Relaxed structures: I-43m Li3NbO4(100) on C2/m Ga2O3(100)

1 cell of Li3NbO4(100) on 4 of Ga2O3(100), with [001] along [021]; the film is strained by +2.9% and −1.8% in the plane and −0.4% along its normal. The learned potential PET-MAD placed the film on the substrate, for up to three pairs of terminations. DFT then relaxed up to 6 Å on each side of the interface, with the rest of the substrate held and the rest of the film rigid, and the same atoms of each slab alone.

The strained slab of I-43m Li3NbO4(100) alone (60 Li, 20 Nb and 80 O atoms), relaxed in r2SCAN+rVV10:
160
Lattice="6.0793 5.807 0 -6.0793 5.807 0 0 0 32" pbc="T T F"
O 1.522 1.608 6.477
O 1.522 4.14 6.482
O -1.335 1.487 6.555
Li -2.975 2.873 6.613
O -1.335 4.258 6.555
O 4.377 4.259 6.556
Li -2.903 5.711 6.567
Li 5.928 5.703 6.569
Li -0.151 5.849 6.571
Li 3.176 5.841 6.568
O -1.702 7.294 6.557
Li -0.065 8.68 6.613
O 1.52 7.236 6.712
O 1.519 10.125 6.712
Nb -0.065 2.873 6.822
Nb -2.973 8.68 6.824
Nb -4.56 4.536 8.551
Nb 1.519 7.018 8.551
O 0.01 2.873 8.667
Li -1.448 4.462 8.719
Li 4.485 4.465 8.722
O -3.109 5.722 8.714
O 0.068 5.833 8.714
O 2.97 5.832 8.714
Li -1.594 7.089 8.721
Li 4.632 7.091 8.719
O -3.049 8.68 8.669
O 0.068 11.528 8.714
O 0.152 8.68 8.775
O 2.888 8.681 8.774
Li 1.519 1.476 8.926
Li 1.518 4.271 8.923
Li -0.005 2.874 10.697
Li -0.153 5.679 10.749
Li 3.188 5.682 10.748
Li -2.888 5.875 10.748
Li 5.926 5.874 10.748
O 1.521 7.354 10.7
Li -3.038 8.682 10.698
O 1.519 10.007 10.7
O -1.633 4.276 10.772
O -1.408 7.278 10.772
O 4.447 7.278 10.774
O -1.408 10.084 10.773
Nb -2.878 2.874 10.916
O 1.517 4.302 10.883
O -4.558 7.253 10.883
Nb -0.164 8.681 10.915
Nb 1.519 4.531 12.739
Nb -4.559 7.024 12.738
O 0.023 8.677 12.78
O 3.018 8.686 12.783
Li -1.609 4.461 12.897
Li 4.632 4.464 12.899
O 0.068 5.713 12.882
O 2.968 5.717 12.879
O -6.007 5.837 12.88
O -3.107 5.843 12.88
Li -1.439 7.099 12.898
Li 4.48 7.093 12.899
O 0.157 2.867 12.958
O 2.882 2.881 12.956
Li 1.522 7.304 13.033
Li 1.514 10.059 13.033
Li 0.024 8.678 14.809
Li 3.007 8.686 14.812
O -1.413 1.468 14.935
O 1.529 1.543 14.865
O 1.513 4.203 14.865
O -1.419 4.277 14.936
O 4.454 4.279 14.934
Li -2.896 5.682 14.916
Li 5.936 5.673 14.917
Li -0.15 5.875 14.916
Li 3.18 5.882 14.917
O -1.621 7.282 14.936
O 1.524 7.251 15.042
O 1.515 10.114 15.042
Nb -0.177 2.875 15.079
Nb -2.866 8.682 15.081
O 0.023 2.87 16.944
Nb -4.56 4.531 16.902
Nb 1.52 7.024 16.902
O -3.061 8.686 16.946
O -3.111 5.717 17.042
O 0.072 5.837 17.043
O 2.973 5.843 17.044
O 0.068 11.52 17.045
Li -1.447 4.464 17.062
Li 4.47 4.461 17.061
Li -1.599 7.093 17.062
Li 4.64 7.099 17.061
O 0.157 8.674 17.122
O 2.882 8.688 17.119
Li 1.522 1.496 17.197
Li 1.514 4.253 17.196
Li 0.024 2.871 18.973
Li 3.007 2.879 18.975
O 1.529 7.35 19.028
O 1.513 10.01 19.028
O -1.625 4.279 19.097
Li -0.143 5.673 19.08
Li 3.183 5.682 19.08
Li -2.899 5.882 19.081
Li 5.93 5.875 19.079
O -1.413 7.275 19.098
O 4.459 7.282 19.099
O -1.419 10.084 19.099
Nb -2.866 2.875 19.244
O 1.515 4.306 19.205
O -4.555 7.251 19.205
Nb -0.177 8.682 19.242
Nb 1.519 4.531 21.066
Nb -4.559 7.024 21.065
O 0.023 8.677 21.107
O 3.018 8.686 21.109
Li -1.593 4.464 21.221
Li 4.621 4.463 21.223
O 0.069 5.715 21.2
O 2.972 5.716 21.199
O -6.011 5.839 21.199
O -3.108 5.839 21.199
Li -1.455 7.091 21.219
Li 4.488 7.091 21.222
O 0.167 2.874 21.276
O 2.874 2.874 21.276
Li 1.517 7.297 21.32
Li 1.515 10.066 21.319
Li -0.004 8.678 23.092
Li 3.037 8.678 23.089
O 1.521 1.542 23.196
O 1.522 4.203 23.196
Li -2.885 5.68 23.235
Li 5.92 5.682 23.237
Li -0.161 5.875 23.235
Li 3.191 5.871 23.236
O -1.427 1.468 23.259
O -1.424 4.283 23.258
O 4.465 4.281 23.257
O 1.519 7.223 23.314
O -1.614 7.273 23.256
O 1.523 10.137 23.314
Nb -0.184 2.874 23.411
Nb -2.856 8.68 23.412
Nb -4.558 4.436 25.159
Nb 1.519 7.114 25.159
O 0.02 2.872 25.253
O -3.056 8.677 25.253
Li 1.519 4.315 25.379
Li -1.49 4.46 25.39
Li 4.525 4.461 25.387
O -3.128 5.651 25.43
O 0.089 5.9 25.43
O 2.949 5.897 25.428
Li -1.554 7.101 25.389
Li 4.577 7.109 25.39
Li -4.564 7.238 25.378
O 0.092 11.459 25.427
O 0.232 8.679 25.489
O 2.809 8.674 25.494
